Relaxed structures from a DFT study of these cases:
- the F-N pair (F off-centre on a vacant Al site and interstitial N) in Al (Fm-3m); 108-site supercell
- F off-centre on a vacant Al site in Al (Fm-3m); 108-site supercell
- interstitial N in Al (Fm-3m); 108-site supercell

They can include metastable forms, forms that only their symmetry keeps from distorting, and reference structures, such as a clean host or a free molecule. Many lattices were held, and may come from another functional. Learned potentials proposed many of the starting structures, and made any amorphous part.

A supercell with F in place of Al and interstitial N (107 Al, 1 F and 1 N atoms), relaxed in r2SCAN:
109
Lattice="0 0 11.9621 11.9621 0 0 0 11.9621 0" pbc="T T T"
Al 0.03 0.003 0.043
Al 3.969 -0.001 0.004
Al 2.002 2.001 0.011
Al 0.017 4.015 0.009
Al 3.994 3.986 0.014
Al 7.981 4 0.013
Al 2.008 5.979 0.009
Al 5.974 5.99 0.01
Al 9.966 5.995 0.009
Al 0.025 7.952 0.026
Al 3.987 7.978 0.003
Al 7.971 7.98 0.003
Al 1.999 9.958 0.015
Al 10.025 2.065 0.07
Al 10.028 9.905 0.122
Al 7.992 1.954 1.942
Al 9.972 0.004 2.007
Al 0.029 2.003 2.021
Al 3.989 1.997 2.002
Al 2.004 3.99 2
Al 5.982 3.986 1.995
Al 9.97 4.01 2.013
Al 0.014 5.97 2.012
Al 3.987 5.982 2.003
Al 7.969 5.99 2.002
Al 9.988 7.939 2.039
Al 2.012 7.959 2.012
Al 5.972 7.964 1.999
Al 0.041 9.946 2.039
Al 3.982 9.962 1.999
Al 7.977 9.971 2.009
Al 6.018 11.946 1.956
Al 2.009 11.954 2.015
Al 2.009 1.998 3.985
Al 5.985 1.99 3.973
Al 9.973 2.002 3.981
Al 0.009 4 3.986
Al 3.985 3.994 3.992
Al 7.972 3.975 3.969
Al 2.001 5.979 3.987
Al 5.98 5.975 3.983
Al 9.974 5.98 3.999
Al 0.016 7.958 4.009
Al 3.977 7.963 3.987
Al 7.969 7.971 3.977
Al 2.005 9.96 4
Al 5.97 9.957 3.982
Al 9.973 9.962 4.002
Al 0 11.959 3.986
Al 3.998 11.957 3.964
Al 7.976 11.959 3.974
Al 7.969 1.999 5.949
Al 2.006 0.002 5.961
Al 5.968 -0.001 5.968
Al 0.008 2.005 5.969
Al 3.986 1.991 5.969
Al 2.004 3.999 5.964
Al 5.971 3.993 5.965
Al 9.967 4.002 5.975
Al 0.006 5.992 5.975
Al 3.98 5.976 5.967
Al 7.969 5.974 5.964
Al 1.991 7.973 5.976
Al 5.96 7.954 5.954
Al 9.962 7.97 5.982
Al 0.004 9.959 5.975
Al 3.966 9.956 5.96
Al 7.968 9.956 5.967
Al 9.968 11.958 5.955
Al 0.063 0.008 7.941
Al 10.007 2.052 7.928
Al 7.952 7.939 7.947
Al 5.928 9.942 7.939
Al 7.897 11.892 7.917
Al 2.017 2.009 7.961
Al 5.929 2.005 7.957
Al 0.005 4.001 7.971
Al 3.972 3.997 7.971
Al 7.966 4.035 7.973
Al 1.993 5.991 7.969
Al 5.963 5.974 7.963
Al 9.968 6.001 7.977
Al 3.959 7.954 7.953
Al 11.951 7.974 7.986
Al 9.955 9.934 7.972
Al 1.991 9.962 7.975
Al 3.964 11.958 7.969
N 8.951 0.977 9.047
Al 7.844 9.875 9.894
Al 1.992 -0.001 9.974
Al 10.216 0.032 9.985
Al 0.079 2.044 9.965
Al 3.958 2.005 9.97
Al 7.869 2.102 10.036
Al 2.007 4.012 9.967
Al 5.954 4.021 9.963
Al 9.969 4.044 9.976
Al 3.962 5.986 9.972
Al 7.969 5.999 9.975
Al 11.958 5.996 9.97
Al 5.939 7.938 9.951
Al 1.996 7.964 9.975
Al 9.942 7.994 9.991
Al 0.002 9.954 9.99
Al 3.953 9.959 9.963
Al 5.892 11.956 9.962
F 8.868 11.114 11.015
Al 6 1.943 11.956
Al 5.956 9.97 11.959

A supercell with F in place of Al and interstitial N (107 Al, 1 F and 1 N atoms), relaxed in r2SCAN:
109
Lattice="0 0 11.9621 11.9621 0 0 0 11.9621 0" pbc="T T T"
Al 2.009 2.004 0.01
Al 9.969 2.04 0.037
Al 0.003 3.999 0.01
Al 4.002 3.977 0.007
Al 7.965 4.007 0.009
Al 2.016 5.963 0.015
Al 5.978 5.983 0.004
Al 9.968 5.978 0.009
Al 0.023 7.94 0.03
Al 3.997 7.97 0.008
Al 7.973 7.972 0.002
Al 2.012 9.969 0.019
Al 3.992 11.96 0.002
Al 0.028 0.014 0.062
Al 10.054 9.887 0.168
Al 9.964 0.001 2.011
Al 0.012 2.002 2.011
Al 3.994 1.995 1.995
Al 7.981 1.966 1.965
Al 2.006 3.986 1.995
Al 5.975 3.989 2
Al 9.965 4.008 2.015
Al 0.022 5.958 2.021
Al 3.999 5.967 1.999
Al 7.971 5.983 1.997
Al 9.99 7.933 2.044
Al 2.022 7.952 2.018
Al 5.977 7.958 1.997
Al 3.994 9.963 2.005
Al 7.979 9.974 2.004
Al 2.003 11.959 2.008
Al 6.016 11.951 1.959
Al 0.048 9.944 2.055
Al -0.001 0 3.98
Al 4.008 0.006 3.967
Al 2.01 2.001 3.977
Al 5.98 1.995 3.981
Al 9.97 1.999 3.989
Al 0.01 3.996 3.988
Al 3.991 3.993 3.984
Al 7.967 3.977 3.973
Al 2.01 5.973 3.994
Al 5.976 5.967 3.976
Al 9.969 5.965 3.996
Al 0.014 7.958 4.008
Al 3.986 7.966 3.988
Al 7.967 7.97 3.978
Al 2.007 9.964 4.001
Al 5.97 9.963 3.981
Al 9.97 9.963 3.993
Al 7.973 11.96 3.983
Al 9.957 0.004 5.949
Al 2.002 0 5.973
Al 0.009 2.007 5.967
Al 3.997 2.001 5.965
Al 7.965 2.004 5.965
Al 2.011 3.998 5.964
Al 5.98 3.986 5.969
Al 9.972 4.011 5.966
Al 3.98 5.973 5.965
Al 7.96 5.963 5.959
Al 11.961 5.979 5.981
Al 1.998 7.966 5.977
Al 5.957 7.952 5.953
Al 9.966 7.968 5.974
Al 3.974 9.964 5.968
Al 7.956 9.969 5.963
Al 11.96 9.968 5.957
Al 5.967 11.959 5.972
Al 0.042 0.049 7.932
Al 7.912 0.014 7.947
Al 9.975 2.081 7.922
Al 5.92 9.944 7.927
Al 9.869 9.909 7.921
Al 3.995 0 7.976
Al 2.008 2.007 7.965
Al 5.964 2.002 7.963
Al 0.015 4.023 7.96
Al 3.986 3.996 7.965
Al 7.964 3.999 7.972
Al 1.993 5.979 7.976
Al 5.954 5.958 7.952
Al 9.962 5.974 7.973
Al 7.945 7.94 7.952
Al 11.953 7.948 7.984
Al 3.967 7.958 7.961
Al 2.018 9.968 7.977
N 10.897 10.983 9.04
Al 5.931 7.933 9.947
Al 7.807 9.887 9.883
Al 2.026 0.004 9.98
Al 5.964 0.001 9.973
Al 9.963 0.31 9.974
Al 3.986 1.999 9.967
Al 7.938 2.04 9.967
Al 0.053 2.081 9.962
Al 2.009 4.011 9.965
Al 5.96 4.008 9.972
Al 9.967 4.015 9.97
Al 0.002 5.974 9.975
Al 3.979 5.965 9.968
Al 7.966 5.978 9.969
Al 9.945 7.934 9.992
Al 2 7.968 9.971
Al 3.981 9.963 9.966
Al 0.054 9.909 10.068
F 8.957 11.016 10.98
Al 6.01 1.966 11.956
Al 5.97 9.974 11.958

A supercell with F in place of Al and interstitial N (107 Al, 1 F and 1 N atoms), relaxed in r2SCAN:
109
Lattice="0 0 11.9621 11.9621 0 0 0 11.9621 0" pbc="T T T"
Al 4.007 0.005 0.005
Al 9.968 2.066 0.006
Al 0.003 4.008 0.002
Al 4.011 3.986 0.007
Al 7.971 4.005 -0.001
Al 2 5.972 0.002
Al 5.972 5.977 0.005
Al 9.966 5.978 0.004
Al 0.008 7.936 0.01
Al 3.987 7.962 0
Al 7.965 7.965 0.003
Al 5.929 9.94 0.014
Al 2.042 9.963 0.012
Al 0.085 0.086 0.086
Al 9.933 9.934 0.129
Al 0.008 2.013 2.013
Al 4.001 2.001 2.001
Al 7.982 1.96 1.96
Al 2.01 3.994 2
Al 5.984 3.982 1.991
Al 9.971 4.003 2
Al 0.005 5.97 2.003
Al 3.988 5.97 1.996
Al 7.968 5.977 2.004
Al 5.966 7.949 2.011
Al 2.009 7.96 2.01
Al 9.982 7.951 2.022
Al 3.982 9.963 2.011
Al 7.963 9.971 2.036
Al 6.013 11.944 1.964
Al 2.012 11.959 2.015
Al 9.968 0.006 2.066
Al 0.024 9.957 2.055
Al 0.003 0.002 4.008
Al 4.011 0.007 3.986
Al 7.971 -0.001 4.005
Al 2.01 2 3.994
Al 5.984 1.991 3.982
Al 9.971 2 4.003
Al 0.006 4 4
Al 3.99 3.992 3.992
Al 7.973 3.973 3.973
Al 2.009 5.973 3.992
Al 5.973 5.965 3.992
Al 9.964 5.972 4.005
Al 0.009 7.964 4.008
Al 3.979 7.965 3.995
Al 7.967 7.968 3.998
Al 1.998 9.966 4.006
Al 5.969 9.962 4.003
Al 9.971 9.962 4.026
Al 2 0.002 5.972
Al 5.972 0.005 5.977
Al 9.966 0.004 5.978
Al 0.005 2.003 5.97
Al 3.988 1.996 5.97
Al 7.968 2.004 5.977
Al 2.009 3.992 5.973
Al 5.973 3.992 5.965
Al 9.964 4.005 5.972
Al 0.004 5.975 5.975
Al 3.986 5.971 5.971
Al 7.97 5.969 5.969
Al 2.002 7.966 5.976
Al 5.964 7.962 5.966
Al 9.967 7.976 5.981
Al 0.001 9.966 5.975
Al 3.983 9.959 5.96
Al 7.966 9.971 5.98
Al 0.008 0.01 7.936
Al 5.966 2.011 7.949
Al 7.952 7.942 7.942
Al 5.943 9.956 7.938
Al 3.987 0 7.962
Al 7.965 0.003 7.965
Al 2.009 2.01 7.96
Al 9.982 2.022 7.951
Al 0.009 4.008 7.964
Al 3.979 3.995 7.965
Al 7.967 3.998 7.968
Al 2.002 5.976 7.966
Al 5.964 5.966 7.962
Al 9.967 5.981 7.976
Al 3.978 7.952 7.952
Al 11.945 7.97 7.97
Al 2.005 9.971 7.958
Al 9.94 9.985 7.957
Al 5.929 0.014 9.94
Al 9.933 0.129 9.934
Al 0.08 9.897 9.897
Al 7.848 9.881 9.881
Al 2.042 0.012 9.963
Al 3.982 2.011 9.963
Al 7.963 2.036 9.971
Al 0.024 2.055 9.957
Al 1.998 4.006 9.966
Al 5.969 4.003 9.962
Al 9.971 4.026 9.962
Al 0.001 5.975 9.966
Al 3.983 5.96 9.959
Al 7.966 5.98 9.971
Al 5.943 7.938 9.956
Al 2.005 7.958 9.971
Al 9.94 7.957 9.985
Al 3.982 9.953 9.953
N 10.998 10.972 10.972
F 8.543 11.102 11.102
Al 6.013 1.964 11.944
Al 2.012 2.015 11.959

A supercell with F in place of Al and interstitial N (107 Al, 1 F and 1 N atoms), relaxed in r2SCAN with forces of up to 0.17 eV/Å left:
109
Lattice="0 0 11.9621 11.9621 0 0 0 11.9621 0" pbc="T T T"
Al 11.96 0.002 0.002
Al 0.003 3.992 0.001
Al 4.002 3.973 0
Al 1.999 5.976 0.002
Al 9.971 5.991 0.005
Al 0.013 7.962 0.018
Al 3.983 7.972 0.001
Al 7.973 7.977 0.002
Al 1.984 9.965 0.005
Al 10.023 9.914 0.133
N 7.03 0.945 0.945
Al 0.013 2 2
Al 3.978 1.99 1.99
Al 8.066 1.996 1.996
Al 2.001 3.978 1.986
Al 5.985 3.997 1.99
Al 9.98 3.996 1.993
Al 0.01 5.973 2.002
Al 3.996 5.973 1.986
Al 7.981 5.992 1.997
Al 9.987 7.937 2.034
Al 2.002 7.965 2.002
Al 5.975 7.962 2
Al 0.037 9.95 2.034
Al 7.994 9.933 2.033
Al 3.979 9.957 1.993
Al 5.978 11.871 1.996
Al 10.004 11.942 2.033
Al 1.982 11.956 1.997
Al 0.003 0.001 3.992
Al 4.002 0 3.973
Al 2.001 1.986 3.978
Al 5.985 1.99 3.997
Al 9.98 1.993 3.996
Al 0.004 3.989 3.989
Al 3.992 3.982 3.982
Al 7.975 3.973 3.973
Al 2 5.975 3.982
Al 5.989 5.973 3.978
Al 9.967 5.976 3.998
Al 0.01 7.964 4.003
Al 3.985 7.97 3.989
Al 7.974 7.972 3.992
Al 1.999 9.97 3.998
Al 5.982 9.957 3.996
Al 9.984 9.953 4.02
Al 7.989 11.948 4.037
Al 1.999 0.002 5.976
Al 9.971 0.005 5.991
Al 0.01 2.002 5.973
Al 3.996 1.986 5.973
Al 7.981 1.997 5.992
Al 2 3.982 5.975
Al 5.989 3.978 5.973
Al 9.967 3.998 5.976
Al 3.993 5.975 5.975
Al 7.973 5.976 5.976
Al 11.957 5.986 5.986
Al 1.988 7.98 5.986
Al 5.973 7.965 5.973
Al 9.96 7.983 5.994
Al 3.977 9.97 5.976
Al 7.97 9.965 5.991
Al 11.954 9.977 5.994
Al 5.977 11.956 5.992
Al 9.987 2.034 7.937
Al 5.941 9.95 7.937
Al 0.013 0.018 7.962
Al 3.983 0.001 7.972
Al 7.973 0.002 7.977
Al 2.002 2.002 7.965
Al 5.975 2 7.962
Al 0.01 4.003 7.964
Al 3.985 3.989 7.97
Al 7.974 3.992 7.972
Al 1.988 5.986 7.98
Al 5.973 5.973 7.965
Al 9.96 5.994 7.983
Al 3.972 7.964 7.964
Al 7.957 7.962 7.962
Al 11.939 7.998 7.998
Al 1.98 9.977 7.983
Al 9.943 9.994 8.007
Al 10.023 0.133 9.914
Al 0.037 2.034 9.95
Al 7.994 2.033 9.933
Al 5.941 7.937 9.95
Al 7.841 9.914 9.914
Al 5.942 11.942 9.933
Al 1.984 0.005 9.965
Al 3.979 1.993 9.957
Al 1.999 3.998 9.97
Al 5.982 3.996 9.957
Al 9.984 4.02 9.953
Al 3.977 5.976 9.97
Al 7.97 5.991 9.965
Al 11.954 5.994 9.977
Al 1.98 7.983 9.977
Al 9.943 8.007 9.994
Al 3.954 9.953 9.953
Al 11.93 9.994 9.994
F 8.856 11.081 11.081
Al 5.978 1.996 11.871
Al 10.004 2.033 11.942
Al 7.989 4.037 11.948
Al 5.942 9.933 11.942
Al 3.938 11.948 11.948
Al 1.982 1.997 11.956
Al 5.977 5.992 11.956

A supercell with F in place of Al and interstitial N (107 Al, 1 F and 1 N atoms), relaxed in r2SCAN with forces of up to 0.19 eV/Å left:
109
Lattice="0 0 11.9621 11.9621 0 0 0 11.9621 0" pbc="T T T"
Al 1.988 1.999 0
Al 9.956 1.994 0.005
Al 4 3.973 0
Al 11.956 3.982 -0.001
Al 2.001 5.975 0.002
Al 9.973 5.976 0.005
Al 0.024 7.95 0.018
Al 3.986 7.977 0.004
Al 10.067 9.89 0.11
N 6.97 10.929 1.005
Al 1.98 0.005 1.997
Al 9.997 0.023 2.022
Al 5.963 0.079 2.012
Al 0.01 2.001 1.995
Al 3.989 1.999 1.985
Al 8.001 1.986 1.974
Al 1.999 3.985 1.989
Al 5.983 3.983 1.991
Al 9.973 3.994 1.996
Al 0.009 5.97 2.003
Al 3.996 5.974 1.988
Al 7.981 5.967 1.999
Al 5.977 7.947 1.998
Al 9.987 7.941 2.026
Al 2.003 7.969 2
Al 8.062 9.937 2.05
Al 0.038 9.952 2.037
Al 3.956 9.961 2
Al 0 0.001 3.99
Al 7.988 0.012 4.039
Al 1.999 1.99 3.981
Al 5.989 1.999 3.986
Al 9.978 2.006 3.999
Al 0.003 3.99 3.988
Al 3.992 3.989 3.983
Al 7.975 3.973 3.974
Al 2 5.983 3.984
Al 5.987 5.974 3.979
Al 9.968 5.977 3.997
Al 0.01 7.967 4.002
Al 3.985 7.971 3.99
Al 7.971 7.977 3.989
Al 1.999 9.972 3.996
Al 5.975 9.961 4.019
Al 9.985 9.968 4.016
Al 3.999 11.958 3.976
Al 1.998 0.005 5.976
Al 5.977 0.005 5.995
Al 9.972 0.005 5.991
Al 0.003 1.999 5.974
Al 3.993 1.99 5.976
Al 7.975 1.999 5.986
Al 1.998 3.986 5.977
Al 5.985 3.985 5.976
Al 9.964 3.996 5.977
Al 3.991 5.983 5.975
Al 7.973 5.975 5.974
Al 11.96 5.99 5.985
Al 1.992 7.981 5.983
Al 5.975 7.969 5.972
Al 9.966 7.979 5.99
Al 3.979 9.972 5.976
Al 7.977 9.966 5.998
Al 11.959 9.972 5.993
Al 9.979 2.03 7.948
Al 5.938 9.952 7.937
Al 0.014 0.019 7.961
Al 3.985 0.001 7.975
Al 7.977 0.005 7.976
Al 2.001 1.999 7.971
Al 5.98 2.001 7.965
Al 0.005 4 7.97
Al 3.986 3.99 7.971
Al 7.976 3.982 7.981
Al 1.99 5.99 7.977
Al 5.971 5.97 7.965
Al 9.962 5.987 7.983
Al 3.973 7.967 7.964
Al 7.957 7.95 7.951
Al 11.948 7.991 7.989
Al 1.981 9.972 7.978
Al 9.954 9.986 7.991
Al 5.953 0.023 9.94
Al 10.029 0.125 9.908
Al 5.949 7.941 9.95
Al 7.865 9.89 9.87
Al 1.984 0.005 9.965
Al 0.027 2.03 9.958
Al 3.975 2.006 9.958
Al 7.97 1.994 9.981
Al 1.997 3.996 9.973
Al 5.979 3.994 9.964
Al 9.97 3.999 9.967
Al 3.978 5.977 9.969
Al 7.969 5.976 9.964
Al 11.954 5.987 9.974
Al 1.984 7.979 9.971
Al 9.958 7.987 9.979
Al 3.959 9.968 9.951
Al 11.946 9.986 9.982
F 8.891 11.021 11.046
Al 3.936 0.012 11.949
Al 6.001 1.986 11.936
Al 7.987 7.92 11.95
Al 5.925 9.937 11.875
Al 11.961 0.005 11.96
Al 7.977 3.991 11.96
Al 5.975 5.967 11.956
Al 1.977 9.966 11.96
